Relaxed surfaces of Er3RhNiSi4 (P-6)

Miller indices refer to the conventional cell with roughly a = 7.0 Å, c = 7.8 Å. A slab's termination, or an adsorbate's site, needn't be the most stable one. Unless it was free, the lattice is the bulk crystal's, which may come from another functional.

A (0001) slab (9 Er, 3 Ni, 3 Rh and 12 Si atoms), relaxed in r2SCAN+rVV10 with the first 9 atoms held:
27
Lattice="6.9418 0 0 -3.4709 6.0117 0 0 0 25.0254" pbc="T T F"
Er 1.149 2.04 11.538
Er -2.279 3.997 11.538
Er 1.13 5.987 11.538
Si 0 0 13.487
Si 2.349 0.076 13.487
Ni 3.471 2.004 13.487
Si 5.702 1.996 13.487
Si 2.362 3.94 13.487
Rh 0 4.008 13.487
Er 4.617 0.006 7.782
Er 1.167 2.01 7.782
Er 4.628 3.996 7.782
Ni 3.471 2.004 9.266
Rh 0 4.008 9.288
Si 0 0 9.546
Si 2.356 0.07 9.661
Si 5.703 2.005 9.661
Si 2.354 3.936 9.661
Er 1.131 2.035 15.42
Er -2.275 4.015 15.42
Er 1.143 5.974 15.42
Ni 3.471 2.004 17.094
Si 2.357 0.057 17.325
Si 5.714 2.013 17.325
Si 2.342 3.942 17.325
Rh 0 4.008 17.265
Si 0 0 17.491
